Relaxed structures: RbCdF2Cl

In RbCdF2Cl, a fraction x of the Cl atoms was replaced by Br. Every composition used one cell of 10 atoms with 2 of these sites, and the atoms and the lattice relaxed.

RbCdF2Cl (P4mm), relaxed in r2SCAN (our DFT code):
{"group": "P4mm", "cell": {"a": 4.269, "c": 6.225}, "sites": [["Cd", "1b", 0.5, 0.5, 0.388], ["Cl", "1b", 0.5, 0.5, 0.7873], ["F", "2c", 0, 0.5, 0.2883], ["Rb", "1a", 0, 0, 0.9942]]}

RbCdF2Cl (P4mm), relaxed in PBEsol (our DFT code):
{"group": "P4mm", "cell": {"a": 4.217, "c": 6.335}, "sites": [["Cd", "1a", 0, 0, 0.3957], ["Cl", "1a", 0, 0, 0.7822], ["F", "2c", 0, 0.5, 0.2855], ["Rb", "1b", 0.5, 0.5, 0.9973]]}

RbCdF2Cl (P4mm), relaxed in MS-PBEl (VASP):
{"group": "P4mm", "cell": {"a": 4.301, "c": 6.673}, "sites": [["Cd", "1b", 0.5, 0.5, 0.3972], ["Cl", "1b", 0.5, 0.5, 0.7699], ["F", "2c", 0, 0.5, 0.2889], ["Rb", "1a", 0, 0, 0.0012]]}

Rb2Cd2F4BrCl (I4mm), relaxed in MS-PBEl (VASP):
{"group": "I4mm", "cell": {"a": 6.093, "c": 13.747}, "sites": [["Br", "2a", 0, 0, 0.3836], ["Cd", "2a", 0, 0, 0.1951], ["Cd", "2a", 0, 0, 0.7001], ["Cl", "2a", 0, 0, 0.8812], ["F", "8c", 0.2491, 0.2491, 0.6437], ["Rb", "4b", 0, 0.5, 0.0057]]}

Rb2Cd2F4BrCl (I4mm), relaxed in r2SCAN+D4 (our DFT code):
{"group": "I4mm", "cell": {"a": 6.004, "c": 12.972}, "sites": [["Br", "2a", 0, 0, 0.3893], ["Cd", "2a", 0, 0, 0.1905], ["Cd", "2a", 0, 0, 0.6984], ["Cl", "2a", 0, 0, 0.8899], ["F", "8c", 0.2485, 0.2485, 0.643], ["Rb", "4b", 0, 0.5, 0.0031]]}

RbCdF2Br (P4mm), relaxed in r2SCAN (our DFT code):
{"group": "P4mm", "cell": {"a": 4.246, "c": 6.763}, "sites": [["Br", "1b", 0.5, 0.5, 0.7715], ["Cd", "1b", 0.5, 0.5, 0.3884], ["F", "2c", 0, 0.5, 0.2848], ["Rb", "1a", 0, 0, 0.0166]]}

RbCdF2Br (P4mm), relaxed in PBEsol (our DFT code):
{"group": "P4mm", "cell": {"a": 4.217, "c": 6.752}, "sites": [["Br", "1b", 0.5, 0.5, 0.7714], ["Cd", "1b", 0.5, 0.5, 0.3924], ["F", "2c", 0, 0.5, 0.2829], ["Rb", "1a", 0, 0, 0.0166]]}

RbCdF2Br (P4mm), relaxed in MS-PBEl (VASP):
{"group": "P4mm", "cell": {"a": 4.316, "c": 7.04}, "sites": [["Br", "1a", 0, 0, 0.762], ["Cd", "1a", 0, 0, 0.393], ["F", "2c", 0, 0.5, 0.2861], ["Rb", "1b", 0.5, 0.5, 0.0189]]}

RbCdF2Br (P4mm), relaxed in r2SCAN+D4 (our DFT code):
{"group": "P4mm", "cell": {"a": 4.24, "c": 6.713}, "sites": [["Br", "1b", 0.5, 0.5, 0.7735], ["Cd", "1b", 0.5, 0.5, 0.3881], ["F", "2c", 0, 0.5, 0.2845], ["Rb", "1a", 0, 0, 0.0156]]}
